Relaxed surfaces of BiSc3O6 (Ia-3)

Miller indices refer to the conventional cell with roughly a = 10.2 Å. A slab's termination, or an adsorbate's site, needn't be the most stable one. Unless it was free, the lattice is the bulk crystal's, which may come from another functional.

A (111) slab (16 Bi, 96 O and 48 Sc atoms), relaxed in r2SCAN:
160
Lattice="14.3715 0 0 7.1858 12.4461 0 0 0 25.802" pbc="T T F"
O 14.47 2.277 7.583
O 9.108 11.223 7.583
O 19.536 11.393 7.583
O 3.708 1.802 7.972
O 10.957 2.31 7.972
O 6.892 8.334 7.972
Bi 0 0 8.063
O 7.028 2.283 8.151
O 8.881 4.945 8.151
O 12.549 4.968 8.155
O 5.649 5.218 8.151
O 18.166 8.384 8.155
O 12.399 11.54 8.155
Bi 7.193 0.016 8.31
Bi 3.603 6.209 8.31
Bi 10.761 6.221 8.31
Sc 9.031 2.9 8.506
Sc 5.181 3.175 8.506
Sc 7.345 6.371 8.506
Sc 11.108 0.242 8.56
Sc 1.842 2.705 8.56
Sc 12.826 3.016 8.589
Sc 8.608 9.499 8.56
Sc 19.719 9.6 8.589
Sc 10.57 12.277 8.589
Sc 14.08 6.114 8.994
O 15.844 7.106 8.99
O 12.604 7.618 8.99
Sc 16.408 9.137 8.994
Sc 12.626 9.641 8.994
O 14.667 10.168 8.99
O 9.201 0.83 9.262
O 3.304 4.063 9.262
O 9.052 7.553 9.262
O 14.848 4.178 9.361
O 10.566 9.944 9.361
O 17.7 10.77 9.361
O 12.734 0.921 9.542
O 1.616 0.958 9.542
O 7.207 10.567 9.542
O 6.865 0.044 10.504
O 5.544 3.047 10.507
O 8.961 3.278 10.507
O 10.901 5.923 10.504
O 7.053 6.122 10.507
O 3.791 6.479 10.504
O 3.905 0.074 10.706
O 12.355 3.345 10.706
O 5.297 9.027 10.706
O 14.134 6.487 11.014
O 16.059 8.997 11.014
O 12.922 9.409 11.014
Sc 8.801 1.15 11.233
Sc 3.781 4.249 11.233
Sc 8.975 7.047 11.233
Sc 16.202 6.919 11.291
Sc 12.262 7.401 11.291
Sc 14.65 10.572 11.291
Sc 1.982 0.87 11.548
Sc 5.379 1.233 11.538
Sc 12.627 1.282 11.548
Sc 10.614 4.042 11.538
Bi 14.32 4.112 11.521
Sc 5.564 7.171 11.538
Sc 6.948 10.294 11.548
Bi 18.022 10.345 11.521
Bi 10.773 10.435 11.521
Bi 7.186 4.149 11.67
O 10.643 1.775 11.901
O 3.401 2.342 11.901
O 7.513 8.33 11.901
O 14.603 1.923 11.958
O 8.735 11.284 11.958
O 19.776 11.686 11.958
O 16.45 4.949 12.208
O 10.432 8.172 12.208
O 16.232 11.772 12.208
O 7.32 1.92 12.488
O 5.188 5.147 12.488
O 9.049 5.38 12.488
O 12.509 7.066 13.314
O 16.369 7.299 13.314
O 14.237 10.526 13.314
O 5.325 0.674 13.594
O 11.125 4.274 13.594
O 5.107 7.497 13.594
O 1.781 0.76 13.844
O 12.822 1.162 13.844
O 6.954 10.523 13.844
O 14.044 4.116 13.901
O 18.156 10.105 13.901
O 10.914 10.672 13.901
Bi 14.372 8.297 14.132
Bi 10.784 2.011 14.281
Bi 3.535 2.101 14.281
Sc 14.609 2.152 14.255
Sc 15.994 5.275 14.264
Bi 7.238 8.334 14.281
Sc 10.943 8.404 14.264
Sc 8.93 11.164 14.255
Sc 16.178 11.213 14.264
Sc 19.575 11.576 14.255
Sc 6.907 1.874 14.511
Sc 9.295 5.045 14.511
Sc 5.355 5.527 14.511
Sc 12.582 5.399 14.569
Sc 17.776 8.197 14.569
Sc 12.757 11.296 14.569
O 8.635 3.038 14.788
O 5.499 3.449 14.788
O 7.423 5.96 14.788
O 16.26 3.419 15.096
O 9.202 9.101 15.096
O 17.652 12.372 15.096
O 17.766 5.967 15.298
O 14.505 6.325 15.295
O 10.656 6.523 15.298
O 12.596 9.169 15.295
O 16.014 9.399 15.295
O 14.693 12.402 15.298
O 14.35 1.879 16.26
O 8.823 11.525 16.26
O 19.941 11.489 16.26
O 3.857 1.676 16.441
O 10.991 2.502 16.441
O 6.709 8.268 16.441
O 12.505 4.893 16.54
O 18.253 8.383 16.54
O 12.357 11.616 16.54
O 6.89 2.278 16.812
Sc 8.931 2.805 16.808
Sc 5.149 3.309 16.808
O 8.953 4.828 16.812
O 5.713 5.34 16.812
Sc 7.477 6.332 16.808
Sc 10.987 0.169 17.213
Sc 1.839 2.847 17.213
Sc 12.95 2.947 17.242
Sc 8.732 9.431 17.213
Sc 19.716 9.741 17.242
Sc 10.449 12.204 17.242
Sc 14.213 6.075 17.296
Sc 16.376 9.271 17.296
Sc 12.526 9.546 17.296
Bi 10.796 6.225 17.492
Bi 17.954 6.237 17.492
Bi 14.365 12.43 17.492
O 9.158 0.906 17.647
O 3.391 4.062 17.647
O 9.008 7.478 17.647
Bi 0 0 17.739
O 15.908 7.228 17.651
O 12.677 7.501 17.651
O 14.529 10.163 17.651
O 14.665 4.112 17.83
O 10.6 10.136 17.83
O 17.849 10.644 17.83
O 2.021 1.053 18.219
O 12.449 1.223 18.219
O 7.087 10.169 18.219
